Relaxed structures from a DFT study of Si substituting for Ni at the coincidence interface of NiAl(110) with Ru(0001)

They can include metastable forms and reference structures, such as a clean host or a free molecule. Learned potentials proposed many of the starting structures, and made any amorphous part.

A periodic cell (Al56Ni55Ru60Si), relaxed in r2SCAN with the first 31 atoms held:
172
Lattice="0 8.0993 0 -11.4542 -4.0497 0 -1.27 0 22.9982" pbc="T T T"
Ru -9.828 -2.694 18.972
Ru -12.131 -1.323 18.952
Ru -7.493 -1.332 18.971
Ru -9.79 0.001 18.965
Ru -5.289 0.001 19.039
Ru -12.131 1.324 18.952
Ru -7.493 1.334 18.971
Ru -2.93 1.272 18.964
Ru -9.828 2.695 18.972
Ru -5.188 2.766 18.962
Ru -12.036 4.05 19.011
Ru -7.566 4.05 18.987
Ru -5.188 5.334 18.962
Ru -2.93 6.829 18.964
Ru -2.924 4.05 19.089
Al -11.429 -2.161 21.174
Al -8.602 -2.043 21.175
Ni -7.287 0.001 21.225
Ni -4.118 0.001 21.246
Ni -1.669 0.001 21.24
Al -5.777 1.871 21.181
Al -8.602 2.044 21.175
Al -11.429 2.162 21.174
Al -2.874 2.252 21.186
Ni -9.928 4.05 21.223
Ni -4.55 4.05 21.21
Ni -1.196 4.05 21.193
Al -2.874 5.849 21.186
Al -5.777 6.229 21.181
Ni -10.062 0.001 21.402
Ni -7.091 4.05 21.38
Ni -8.764 -2.046 0.234
Ni -5.882 -2.005 0.236
Al -4.437 0.001 0.217
Ni -8.763 2.049 0.235
Ni -5.883 2.008 0.238
Ni -3.024 2.036 0.205
Ni -0.17 2.037 0.203
Al -10.217 4.05 0.2
Al -1.596 4.05 0.218
Ni -3.022 6.067 0.207
Ni -0.171 6.065 0.202
Al -10.202 0.002 0.301
Al -7.322 0.001 0.278
Al -1.602 0.003 0.302
Al -7.312 4.052 0.26
Al -4.444 4.052 0.312
Ni -8.762 4.051 2.244
Al -10.189 -2.028 2.267
Al -7.316 -2.024 2.27
Ni -8.752 0.002 2.287
Ni -5.87 0.001 2.26
Ni -3.023 0.001 2.284
Ni -0.154 0.002 2.272
Al -10.189 2.031 2.267
Al -7.316 2.026 2.271
Al -4.443 2.022 2.269
Al -1.588 2.027 2.265
Ni -5.883 4.051 2.289
Ni -3.002 4.05 2.283
Ni -0.173 4.051 2.28
Al -4.443 6.079 2.269
Al -1.588 6.075 2.264
Ni -11.606 -2.021 4.308
Ni -8.743 -2.021 4.292
Al -10.175 0 4.294
Al -7.3 0 4.297
Al -4.45 0 4.297
Al -1.575 0 4.3
Ni -11.606 2.021 4.307
Ni -8.743 2.021 4.292
Ni -5.875 2.03 4.298
Ni -3.009 2.023 4.303
Al -10.175 4.049 4.295
Al -7.321 4.049 4.288
Al -1.582 4.05 4.298
Al -4.437 4.05 4.295
Ni -5.876 6.07 4.297
Ni -3.009 6.076 4.303
Al -10.172 -2.031 6.331
Al -7.304 -2.023 6.32
Ni -11.601 -0.001 6.308
Ni -8.736 -0.002 6.312
Ni -5.862 -0.002 6.341
Ni -3.015 -0.001 6.303
Al -10.171 2.028 6.33
Al -7.304 2.02 6.32
Al -4.431 2.02 6.331
Al -1.572 2.027 6.343
Ni -11.59 4.049 6.337
Ni -8.742 4.049 6.312
Ni -5.87 4.048 6.296
Ni -2.996 4.049 6.314
Al -4.431 6.077 6.33
Al -1.572 6.07 6.343
Al -10.163 -0.003 8.286
Al -7.306 -0.002 8.336
Al -1.571 -0.003 8.274
Al -7.298 4.048 8.29
Al -4.431 4.046 8.288
Ni -8.736 -2.051 8.366
Ni -11.592 -2.015 8.43
Al -4.405 -0.001 8.382
Ni -11.59 2.009 8.429
Ni -8.736 2.047 8.365
Ni -5.858 1.998 8.356
Ni -2.991 2.04 8.403
Al -10.163 4.049 8.368
Al -1.564 4.049 8.351
Ni -5.854 6.097 8.356
Ni -2.993 6.055 8.403
Ni -8.785 -0.004 10.235
Ni -5.873 4.045 10.175
Ni -2.782 -0.002 10.333
Al -10.058 -2.169 10.415
Al -7.26 -1.98 10.421
Ni -11.305 0.001 10.391
Ni -5.93 -0.001 10.365
Al -4.479 1.908 10.432
Al -7.263 1.976 10.422
Al -10.057 2.168 10.414
Al -1.636 2.369 10.441
Ni -8.529 4.049 10.381
Ni -3.319 4.049 10.418
Al -1.637 5.734 10.44
Al -4.479 6.189 10.434
Si -12.012 4.052 10.662
Ru -10.461 4.052 12.364
Ru -1.415 4.055 12.526
Ru -10.581 -1.271 12.647
Ru -5.954 -1.347 12.629
Ru -8.201 0.006 12.611
Ru -3.742 0.006 12.623
Ru -10.58 1.279 12.648
Ru -1.398 1.322 12.646
Ru -5.955 1.355 12.63
Ru -8.269 2.725 12.639
Ru -5.976 4.057 12.627
Ru -8.27 5.383 12.638
Ru -1.399 6.785 12.645
Ru -3.651 2.716 12.654
Ru -3.651 5.388 12.657
Ru -9.812 -2.695 14.732
Ru -12.097 -1.355 14.726
Ru -7.51 -1.35 14.74
Ru -9.777 0.004 14.722
Ru -2.936 1.343 14.737
Ru -12.097 1.36 14.726
Ru -7.508 1.356 14.743
Ru -9.813 2.7 14.734
Ru -5.216 2.716 14.73
Ru -7.517 4.055 14.723
Ru -5.215 5.391 14.734
Ru -2.936 6.762 14.737
Ru -5.243 0.004 14.758
Ru -12.07 4.051 14.765
Ru -2.931 4.051 14.785
Ru -3.713 0.002 16.839
Ru -10.541 4.051 16.836
Ru -1.395 4.052 16.818
Ru -5.97 -1.356 16.863
Ru -10.561 -1.34 16.876
Ru -8.26 0 16.877
Ru -10.562 1.342 16.878
Ru -1.389 1.341 16.886
Ru -5.969 1.36 16.863
Ru -8.273 2.703 16.865
Ru -3.675 2.699 16.881
Ru -5.997 4.051 16.883
Ru -8.272 5.399 16.867
Ru -3.674 5.404 16.881
Ru -1.389 6.761 16.885

A periodic cell (Al56Ni55Ru60Si), relaxed in r2SCAN with the first 31 atoms held:
172
Lattice="0 8.0993 0 -11.4542 -4.0497 0 -1.27 0 22.9982" pbc="T T T"
Ru -9.828 -2.694 18.972
Ru -12.131 -1.323 18.952
Ru -7.493 -1.332 18.971
Ru -9.79 0.001 18.965
Ru -5.289 0.001 19.039
Ru -12.131 1.324 18.952
Ru -7.493 1.334 18.971
Ru -2.93 1.272 18.964
Ru -9.828 2.695 18.972
Ru -5.188 2.766 18.962
Ru -12.036 4.05 19.011
Ru -7.566 4.05 18.987
Ru -5.188 5.334 18.962
Ru -2.93 6.829 18.964
Ru -2.924 4.05 19.089
Al -11.429 -2.161 21.174
Al -8.602 -2.043 21.175
Ni -7.287 0.001 21.225
Ni -4.118 0.001 21.246
Ni -1.669 0.001 21.24
Al -5.777 1.871 21.181
Al -8.602 2.044 21.175
Al -11.429 2.162 21.174
Al -2.874 2.252 21.186
Ni -9.928 4.05 21.223
Ni -4.55 4.05 21.21
Ni -1.196 4.05 21.193
Al -2.874 5.849 21.186
Al -5.777 6.229 21.181
Ni -10.062 0.001 21.402
Ni -7.091 4.05 21.38
Ni -8.763 -2.046 0.235
Ni -5.881 -2.005 0.238
Al -4.436 0.001 0.218
Ni -8.762 2.048 0.235
Ni -5.882 2.007 0.238
Ni -3.023 2.036 0.205
Ni -0.169 2.037 0.204
Al -10.216 4.05 0.202
Al -1.595 4.05 0.218
Ni -3.021 6.067 0.206
Ni -0.171 6.065 0.204
Al -10.2 0.001 0.301
Al -7.321 0 0.279
Al -1.601 0.002 0.304
Al -7.312 4.051 0.261
Al -4.444 4.051 0.312
Ni -8.757 4.05 2.246
Al -10.187 -2.029 2.266
Al -7.313 -2.026 2.272
Ni -8.749 0 2.29
Ni -5.866 0 2.261
Ni -3.025 0 2.287
Ni -0.155 0 2.276
Al -10.187 2.029 2.266
Al -7.313 2.025 2.272
Al -4.442 2.021 2.272
Al -1.59 2.025 2.265
Ni -5.88 4.049 2.289
Ni -3.003 4.049 2.282
Ni -0.173 4.05 2.281
Al -4.442 6.078 2.272
Al -1.59 6.074 2.266
Ni -11.608 -2.028 4.301
Ni -8.738 -2.021 4.295
Al -10.176 -0.002 4.295
Al -7.293 -0.002 4.295
Al -4.442 -0.002 4.31
Al -1.586 -0.002 4.303
Ni -11.607 2.024 4.301
Ni -8.737 2.018 4.295
Ni -5.871 2.026 4.3
Ni -3.01 2.024 4.314
Al -10.164 4.048 4.285
Al -7.314 4.048 4.293
Al -4.44 4.048 4.296
Al -1.581 4.048 4.299
Ni -5.871 6.07 4.298
Ni -3.011 6.071 4.312
Al -10.168 -2.031 6.325
Al -7.295 -2.028 6.323
Ni -11.606 -0.004 6.306
Ni -8.725 -0.004 6.298
Ni -5.861 -0.003 6.34
Al -10.168 2.024 6.325
Al -7.296 2.021 6.323
Al -4.426 2.016 6.345
Al -1.576 2.025 6.347
Ni -11.58 4.046 6.29
Ni -8.741 4.046 6.319
Ni -5.858 4.045 6.31
Ni -3.004 4.048 6.31
Al -4.428 6.076 6.343
Al -1.575 6.067 6.345
Ni -3.01 -0.004 6.351
Al -10.158 -0.005 8.272
Al -7.309 -0.004 8.331
Al -1.535 -0.008 8.264
Al -7.303 4.046 8.298
Al -4.425 4.042 8.307
Al -1.562 4.047 8.343
Ni -11.589 -2.019 8.399
Ni -8.729 -2.046 8.359
Al -4.414 -0.003 8.393
Ni -11.585 2.009 8.401
Ni -8.731 2.038 8.358
Ni -5.853 1.987 8.375
Al -10.166 4.047 8.363
Ni -5.849 6.104 8.375
Ni -2.982 2.026 8.463
Ni -2.991 6.059 8.452
Ni -8.78 -0.004 10.227
Ni -5.886 4.045 10.18
Ni -11.766 4.05 10.346
Al -10.093 -2.198 10.416
Al -7.288 -1.988 10.424
Ni -11.23 0.003 10.403
Ni -5.973 -0.002 10.379
Al -4.508 1.942 10.449
Al -7.292 1.982 10.425
Al -10.091 2.198 10.416
Al -1.479 2.391 10.441
Ni -8.58 4.049 10.376
Ni -3.257 4.048 10.413
Al -1.487 5.714 10.436
Al -4.506 6.154 10.449
Si -2.526 0.008 10.611
Ru -3.769 0.005 12.521
Ru -1.406 4.054 12.524
Ru -5.971 -1.36 12.637
Ru -10.58 -1.28 12.646
Ru -8.202 0.005 12.603
Ru -10.58 1.289 12.649
Ru -1.384 1.3 12.627
Ru -5.972 1.366 12.639
Ru -8.291 2.731 12.634
Ru -10.496 4.053 12.552
Ru -5.968 4.056 12.633
Ru -8.292 5.376 12.635
Ru -1.383 6.804 12.625
Ru -3.654 2.732 12.657
Ru -3.654 5.374 12.659
Ru -9.81 -2.69 14.741
Ru -12.108 -1.355 14.723
Ru -7.513 -1.349 14.74
Ru -9.779 0.003 14.728
Ru -2.933 1.339 14.721
Ru -12.107 1.359 14.722
Ru -7.512 1.355 14.743
Ru -9.811 2.696 14.742
Ru -5.214 2.709 14.732
Ru -7.512 4.054 14.722
Ru -5.214 5.397 14.736
Ru -2.933 6.764 14.72
Ru -5.246 0.003 14.765
Ru -12.076 4.052 14.773
Ru -2.931 4.051 14.787
Ru -3.712 0.002 16.833
Ru -10.542 4.051 16.843
Ru -1.396 4.052 16.818
Ru -5.971 -1.356 16.867
Ru -10.563 -1.339 16.872
Ru -8.261 0 16.877
Ru -10.563 1.34 16.874
Ru -1.392 1.341 16.884
Ru -5.97 1.359 16.867
Ru -8.27 2.703 16.864
Ru -3.673 2.695 16.884
Ru -5.996 4.051 16.882
Ru -8.27 5.398 16.866
Ru -3.673 5.407 16.884
Ru -1.392 6.761 16.883

A periodic cell (Al56Ni55Ru60Si), relaxed in r2SCAN with the first 31 atoms held:
172
Lattice="0 8.0993 0 -11.4542 -4.0497 0 -1.27 0 22.9982" pbc="T T T"
Ru -9.828 -2.694 18.972
Ru -12.131 -1.323 18.952
Ru -7.493 -1.332 18.971
Ru -9.79 0.001 18.965
Ru -5.289 0.001 19.039
Ru -12.131 1.324 18.952
Ru -7.493 1.334 18.971
Ru -2.93 1.272 18.964
Ru -9.828 2.695 18.972
Ru -5.188 2.766 18.962
Ru -12.036 4.05 19.011
Ru -7.566 4.05 18.987
Ru -5.188 5.334 18.962
Ru -2.93 6.829 18.964
Ru -2.924 4.05 19.089
Al -11.429 -2.161 21.174
Al -8.602 -2.043 21.175
Ni -7.287 0.001 21.225
Ni -4.118 0.001 21.246
Ni -1.669 0.001 21.24
Al -5.777 1.871 21.181
Al -8.602 2.044 21.175
Al -11.429 2.162 21.174
Al -2.874 2.252 21.186
Ni -9.928 4.05 21.223
Ni -4.55 4.05 21.21
Ni -1.196 4.05 21.193
Al -2.874 5.849 21.186
Al -5.777 6.229 21.181
Ni -10.062 0.001 21.402
Ni -7.091 4.05 21.38
Ni -8.791 -2.046 0.234
Ni -5.911 -2.005 0.236
Al -4.467 0 0.217
Ni -8.789 2.049 0.234
Ni -5.911 2.008 0.237
Ni -3.051 2.036 0.207
Ni -0.196 2.037 0.204
Al -10.243 4.05 0.199
Al -1.624 4.05 0.218
Ni -3.05 6.065 0.208
Ni -0.198 6.066 0.203
Al -10.228 0.002 0.3
Al -7.35 0.001 0.28
Al -1.63 0.002 0.302
Al -7.339 4.051 0.26
Al -4.471 4.051 0.313
Ni -8.814 4.05 2.244
Al -10.241 -2.028 2.266
Al -7.371 -2.024 2.271
Ni -8.807 0.001 2.292
Ni -5.924 0 2.263
Ni -3.079 0 2.28
Ni -0.206 0 2.272
Al -10.241 2.029 2.266
Al -7.37 2.025 2.271
Al -4.498 2.022 2.27
Al -1.64 2.027 2.266
Ni -5.937 4.05 2.288
Ni -3.054 4.05 2.284
Ni -0.224 4.05 2.279
Al -4.498 6.078 2.269
Al -1.64 6.073 2.266
Ni -11.682 -2.032 4.308
Ni -8.823 -2.021 4.298
Al -10.26 -0.001 4.304
Al -7.377 -0.001 4.295
Al -4.528 -0.001 4.302
Al -1.661 -0.001 4.292
Ni -11.681 2.029 4.308
Ni -8.823 2.019 4.297
Ni -5.955 2.03 4.299
Ni -3.089 2.024 4.299
Al -10.247 4.049 4.286
Al -7.399 4.049 4.288
Al -4.515 4.049 4.295
Al -1.654 4.049 4.307
Ni -5.955 6.068 4.297
Ni -3.089 6.074 4.3
Al -10.27 -2.03 6.341
Al -7.412 -2.024 6.327
Ni -11.707 -0.002 6.343
Ni -8.823 -0.001 6.302
Ni -5.982 -0.002 6.344
Ni -3.105 -0.003 6.313
Al -10.271 2.027 6.341
Al -7.413 2.02 6.327
Al -4.54 2.019 6.325
Al -1.671 2.027 6.334
Ni -11.693 4.049 6.305
Ni -8.85 4.048 6.307
Ni -5.975 4.048 6.294
Ni -3.104 4.048 6.319
Al -4.54 6.077 6.324
Al -1.67 6.069 6.336
Al -10.273 -0.005 8.266
Al -4.545 -0.002 8.342
Al -1.687 -0.005 8.288
Al -7.426 4.047 8.279
Al -4.563 4.046 8.299
Ni -11.721 -2.035 8.432
Ni -8.861 -2.042 8.403
Al -7.448 -0.002 8.381
Ni -11.716 2.026 8.439
Ni -8.864 2.037 8.401
Ni -6 1.997 8.358
Ni -3.118 2.05 8.371
Al -10.291 4.049 8.351
Al -1.694 4.048 8.372
Ni -3.121 6.044 8.37
Ni -5.998 6.098 8.357
Ni -3.073 -0.001 10.243
Ni -6.013 4.047 10.176
Ni -9.086 -0.001 10.331
Al -10.227 -2.361 10.442
Al -7.393 -1.905 10.435
Ni -5.943 0 10.367
Al -7.396 1.903 10.436
Al -4.612 1.984 10.423
Al -1.805 2.169 10.415
Al -10.225 2.364 10.445
Ni -3.352 4.049 10.395
Ni -12.014 4.05 10.397
Ni -8.564 4.05 10.398
Al -1.808 5.931 10.414
Al -4.613 6.113 10.425
Si -11.329 0.004 10.626
Ru -1.408 4.053 12.371
Ru -10.476 4.052 12.529
Ru -10.5 -1.299 12.638
Ru -5.925 -1.345 12.632
Ru -8.131 0.003 12.615
Ru -3.679 0.005 12.623
Ru -10.5 1.303 12.639
Ru -5.925 1.35 12.633
Ru -8.24 2.743 12.646
Ru -3.607 2.701 12.642
Ru -5.904 4.055 12.625
Ru -8.24 5.364 12.647
Ru -3.607 5.403 12.645
Ru -1.324 1.294 12.654
Ru -1.324 6.811 12.652
Ru -9.781 -2.689 14.743
Ru -12.067 -1.339 14.71
Ru -5.202 0.002 14.748
Ru -12.067 1.343 14.709
Ru -2.892 1.347 14.723
Ru -9.782 2.692 14.744
Ru -5.179 2.711 14.73
Ru -7.472 4.053 14.723
Ru -5.179 5.393 14.734
Ru -2.893 6.758 14.721
Ru -7.477 -1.354 14.75
Ru -9.743 0.003 14.751
Ru -7.476 1.358 14.751
Ru -2.904 4.05 14.774
Ru -12.045 4.05 14.79
Ru -3.691 0.002 16.835
Ru -10.521 4.051 16.844
Ru -1.379 4.052 16.807
Ru -5.949 -1.356 16.863
Ru -10.547 -1.337 16.878
Ru -8.239 0 16.877
Ru -10.548 1.338 16.88
Ru -1.374 1.347 16.887
Ru -5.947 1.357 16.863
Ru -8.252 2.703 16.867
Ru -3.655 2.7 16.882
Ru -5.979 4.049 16.885
Ru -8.252 5.397 16.869
Ru -3.654 5.402 16.882
Ru -1.374 6.754 16.886

A periodic cell (Al56Ni55Ru60Si), relaxed in r2SCAN with the first 31 atoms held:
172
Lattice="0 8.0993 0 -11.4542 -4.0497 0 -1.27 0 22.9982" pbc="T T T"
Ru -9.828 -2.694 18.972
Ru -12.131 -1.323 18.952
Ru -7.493 -1.332 18.971
Ru -9.79 0.001 18.965
Ru -5.289 0.001 19.039
Ru -12.131 1.324 18.952
Ru -7.493 1.334 18.971
Ru -2.93 1.272 18.964
Ru -9.828 2.695 18.972
Ru -5.188 2.766 18.962
Ru -12.036 4.05 19.011
Ru -7.566 4.05 18.987
Ru -5.188 5.334 18.962
Ru -2.93 6.829 18.964
Ru -2.924 4.05 19.089
Al -11.429 -2.161 21.174
Al -8.602 -2.043 21.175
Ni -7.287 0.001 21.225
Ni -4.118 0.001 21.246
Ni -1.669 0.001 21.24
Al -5.777 1.871 21.181
Al -8.602 2.044 21.175
Al -11.429 2.162 21.174
Al -2.874 2.252 21.186
Ni -9.928 4.05 21.223
Ni -4.55 4.05 21.21
Ni -1.196 4.05 21.193
Al -2.874 5.849 21.186
Al -5.777 6.229 21.181
Ni -10.062 0.001 21.402
Ni -7.091 4.05 21.38
Ni -8.738 -2.047 0.233
Ni -5.859 -2.006 0.236
Al -4.414 0 0.216
Ni -8.737 2.048 0.233
Ni -5.859 2.008 0.237
Ni -3 2.035 0.204
Ni -0.146 2.037 0.204
Al -10.189 4.049 0.201
Al -1.57 4.05 0.215
Ni -2.998 6.067 0.206
Ni -0.147 6.064 0.203
Al -10.176 0.002 0.3
Al -7.298 0 0.275
Al -1.577 0.001 0.302
Al -7.289 4.051 0.262
Al -4.421 4.051 0.31
Al -10.138 -2.029 2.263
Al -7.267 -2.026 2.269
Ni -8.702 0 2.283
Ni -5.822 0 2.257
Ni -2.98 0 2.283
Al -10.138 2.03 2.262
Al -7.267 2.026 2.269
Al -4.397 2.022 2.268
Al -1.544 2.026 2.263
Ni -2.959 4.05 2.274
Ni -0.126 4.05 2.276
Ni -11.559 4.05 2.27
Ni -8.71 4.05 2.252
Ni -5.834 4.05 2.29
Al -4.397 6.077 2.269
Al -1.544 6.074 2.263
Ni -11.535 -2.027 4.289
Ni -8.669 -2.021 4.293
Al -10.108 -0.002 4.287
Al -7.225 -0.001 4.29
Al -4.381 -0.002 4.297
Al -1.509 -0.002 4.292
Ni -11.535 2.024 4.289
Ni -8.669 2.019 4.292
Ni -5.806 2.029 4.298
Ni -2.944 2.016 4.306
Al -10.097 4.048 4.293
Al -7.25 4.048 4.294
Al -4.365 4.048 4.299
Al -1.518 4.048 4.297
Ni -5.805 6.066 4.298
Ni -2.944 6.08 4.307
Al -10.076 -2.034 6.317
Al -7.205 -2.029 6.327
Ni -11.512 -0.003 6.297
Ni -8.638 -0.004 6.288
Ni -5.769 -0.003 6.334
Ni -2.917 -0.004 6.315
Al -10.075 2.027 6.317
Al -7.205 2.023 6.326
Al -4.344 2.017 6.333
Al -1.482 2.023 6.324
Ni -11.5 4.046 6.311
Ni -8.644 4.046 6.338
Ni -5.785 4.046 6.3
Ni -2.902 4.046 6.333
Al -4.344 6.076 6.335
Al -1.483 6.07 6.326
Al -10.049 -0.004 8.261
Al -7.202 -0.005 8.307
Al -1.441 -0.005 8.289
Al -7.165 4.047 8.344
Al -4.301 4.044 8.276
Ni -8.616 -2.055 8.355
Ni -11.484 -2.008 8.368
Al -4.304 -0.003 8.375
Ni -11.481 2 8.369
Ni -8.615 2.048 8.354
Ni -5.731 2 8.389
Ni -2.876 2.004 8.397
Al -10.065 4.047 8.364
Al -1.45 4.047 8.356
Ni -5.728 6.092 8.39
Ni -2.879 6.084 8.402
Ni -8.668 -0.006 10.193
Ni -5.6 4.042 10.223
Ni -11.579 4.049 10.326
Al -9.975 -2.156 10.412
Al -7.176 -2.057 10.428
Ni -11.19 -0.001 10.361
Ni -5.981 -0.001 10.38
Ni -2.582 0 10.374
Al -7.181 2.05 10.43
Al -9.972 2.151 10.411
Al -1.36 2.207 10.385
Ni -8.535 4.048 10.37
Al -1.358 5.893 10.386
Al -4.361 1.735 10.453
Al -4.361 6.365 10.456
Si -3.265 4.053 10.719
Ru -1.437 4.053 12.351
Ru -10.631 -1.284 12.636
Ru -6.003 -1.347 12.641
Ru -8.264 0.007 12.602
Ru -3.772 0.005 12.601
Ru -10.631 1.292 12.635
Ru -1.448 1.273 12.636
Ru -6.003 1.354 12.641
Ru -8.326 2.718 12.633
Ru -10.531 4.053 12.574
Ru -8.326 5.391 12.633
Ru -1.449 6.833 12.635
Ru -3.727 2.688 12.67
Ru -6.054 4.057 12.654
Ru -3.727 5.418 12.673
Ru -9.842 -2.687 14.739
Ru -12.142 -1.346 14.718
Ru -7.543 -1.341 14.738
Ru -9.819 0.004 14.715
Ru -7.542 1.349 14.742
Ru -2.958 1.345 14.74
Ru -12.141 1.351 14.716
Ru -9.843 2.692 14.738
Ru -5.257 2.716 14.748
Ru -7.558 4.055 14.737
Ru -5.257 5.391 14.75
Ru -2.958 6.759 14.74
Ru -5.265 0.004 14.768
Ru -12.098 4.052 14.751
Ru -2.952 4.05 14.773
Ru -3.726 0.002 16.841
Ru -10.561 4.05 16.842
Ru -1.414 4.052 16.814
Ru -5.988 -1.354 16.866
Ru -10.581 -1.336 16.871
Ru -8.278 0 16.876
Ru -10.581 1.338 16.872
Ru -1.403 1.345 16.882
Ru -5.987 1.358 16.866
Ru -8.29 2.7 16.864
Ru -3.687 2.7 16.883
Ru -6.016 4.051 16.889
Ru -8.29 5.402 16.865
Ru -3.687 5.402 16.882
Ru -1.403 6.757 16.882

A periodic cell (Al56Ni55Ru60Si), relaxed in r2SCAN with the first 31 atoms held:
172
Lattice="0 8.0993 0 -11.4542 -4.0497 0 -1.27 0 22.9982" pbc="T T T"
Ru -9.828 -2.694 18.972
Ru -12.131 -1.323 18.952
Ru -7.493 -1.332 18.971
Ru -9.79 0.001 18.965
Ru -5.289 0.001 19.039
Ru -12.131 1.324 18.952
Ru -7.493 1.334 18.971
Ru -2.93 1.272 18.964
Ru -9.828 2.695 18.972
Ru -5.188 2.766 18.962
Ru -12.036 4.05 19.011
Ru -7.566 4.05 18.987
Ru -5.188 5.334 18.962
Ru -2.93 6.829 18.964
Ru -2.924 4.05 19.089
Al -11.429 -2.161 21.174
Al -8.602 -2.043 21.175
Ni -7.287 0.001 21.225
Ni -4.118 0.001 21.246
Ni -1.669 0.001 21.24
Al -5.777 1.871 21.181
Al -8.602 2.044 21.175
Al -11.429 2.162 21.174
Al -2.874 2.252 21.186
Ni -9.928 4.05 21.223
Ni -4.55 4.05 21.21
Ni -1.196 4.05 21.193
Al -2.874 5.849 21.186
Al -5.777 6.229 21.181
Ni -10.062 0.001 21.402
Ni -7.091 4.05 21.38
Ni -8.769 -2.045 0.232
Ni -5.891 -2.004 0.236
Al -4.446 0.001 0.216
Ni -8.767 2.048 0.232
Ni -5.89 2.009 0.237
Ni -3.032 2.036 0.204
Ni -0.175 2.037 0.204
Al -10.22 4.05 0.198
Al -1.603 4.05 0.215
Ni -3.029 6.067 0.205
Ni -0.177 6.067 0.203
Al -10.206 0.003 0.299
Al -7.328 0.002 0.278
Al -1.609 0.003 0.3
Al -7.319 4.052 0.259
Al -4.451 4.053 0.31
Ni -8.77 4.053 2.241
Al -10.196 -2.026 2.262
Al -7.329 -2.023 2.271
Ni -8.761 0.003 2.285
Ni -5.884 0.003 2.261
Ni -3.041 0.003 2.279
Ni -0.162 0.004 2.267
Al -10.196 2.032 2.263
Al -7.329 2.029 2.272
Al -4.458 2.024 2.268
Al -1.603 2.029 2.257
Ni -5.898 4.052 2.285
Ni -3.019 4.052 2.278
Ni -0.183 4.052 2.274
Al -4.458 6.081 2.267
Al -1.603 6.076 2.257
Ni -11.626 -2.026 4.286
Ni -8.76 -2.01 4.3
Al -10.2 0.002 4.288
Al -7.313 0.003 4.295
Al -4.469 0.003 4.301
Al -1.598 0.003 4.286
Ni -11.626 2.03 4.285
Ni -8.76 2.014 4.299
Ni -5.892 2.035 4.297
Ni -3.029 2.026 4.297
Al -10.183 4.052 4.287
Al -7.344 4.052 4.292
Al -4.453 4.052 4.293
Al -1.601 4.052 4.292
Ni -5.892 6.07 4.295
Ni -3.029 6.08 4.297
Al -10.201 -2.026 6.315
Al -7.326 -2.018 6.318
Ni -11.638 0.001 6.303
Ni -8.762 0.002 6.3
Ni -5.889 0.001 6.349
Ni -3.023 0.001 6.305
Al -10.201 2.03 6.314
Al -7.327 2.022 6.318
Al -4.456 2.023 6.327
Al -1.591 2.029 6.329
Ni -11.619 4.052 6.297
Ni -8.777 4.052 6.341
Ni -5.887 4.052 6.289
Ni -3.01 4.052 6.318
Al -4.456 6.08 6.327
Al -1.59 6.074 6.33
Ni -8.775 -1.995 8.345
Al -10.225 0.002 8.265
Al -4.412 0.003 8.349
Al -1.587 0.001 8.286
Ni -8.775 2.001 8.345
Al -7.343 4.052 8.277
Al -4.446 4.051 8.285
Ni -11.603 -2.034 8.402
Al -7.34 0.003 8.353
Ni -11.599 2.039 8.404
Ni -5.91 2.001 8.363
Ni -3.01 2.048 8.375
Al -10.196 4.054 8.364
Al -1.58 4.053 8.375
Ni -5.909 6.103 8.363
Ni -3.012 6.055 8.373
Ni -5.916 4.055 10.141
Ni -8.983 0.004 10.257
Ni -2.865 0.004 10.308
Al -10.143 -2.248 10.419
Al -7.289 -1.754 10.44
Ni -11.43 0.004 10.372
Ni -5.727 0.003 10.36
Al -7.288 1.761 10.44
Al -4.481 1.985 10.414
Al -1.615 2.228 10.41
Al -10.143 2.256 10.42
Ni -11.844 4.054 10.368
Ni -3.219 4.053 10.387
Al -1.617 5.88 10.408
Al -4.479 6.122 10.415
Si -8.178 4.052 10.749
Ru -1.414 4.054 12.53
Ru -8.285 -2.663 12.636
Ru -10.575 -1.265 12.627
Ru -5.93 -1.337 12.637
Ru -8.201 0.002 12.621
Ru -3.722 0.006 12.612
Ru -10.574 1.271 12.627
Ru -5.932 1.342 12.639
Ru -1.372 1.288 12.643
Ru -8.283 2.667 12.637
Ru -3.637 2.721 12.643
Ru -10.539 4.052 12.57
Ru -5.966 4.054 12.617
Ru -3.638 5.384 12.647
Ru -1.372 6.817 12.64
Ru -9.809 -2.693 14.745
Ru -12.096 -1.344 14.715
Ru -9.767 0.002 14.736
Ru -12.095 1.349 14.714
Ru -2.923 1.343 14.725
Ru -9.809 2.697 14.746
Ru -5.211 2.716 14.728
Ru -7.508 4.053 14.725
Ru -5.212 5.388 14.73
Ru -2.923 6.762 14.722
Ru -7.496 -1.346 14.756
Ru -5.221 0.002 14.763
Ru -7.495 1.35 14.758
Ru -12.057 4.051 14.776
Ru -2.927 4.05 14.779
Ru -3.703 0.001 16.838
Ru -1.394 4.052 16.816
Ru -5.961 -1.357 16.867
Ru -10.56 -1.336 16.872
Ru -8.253 0 16.879
Ru -10.56 1.337 16.874
Ru -1.387 1.344 16.881
Ru -5.96 1.359 16.866
Ru -8.266 2.702 16.866
Ru -3.67 2.698 16.878
Ru -10.536 4.05 16.854
Ru -5.994 4.05 16.888
Ru -8.266 5.397 16.867
Ru -3.669 5.404 16.877
Ru -1.387 6.756 16.88
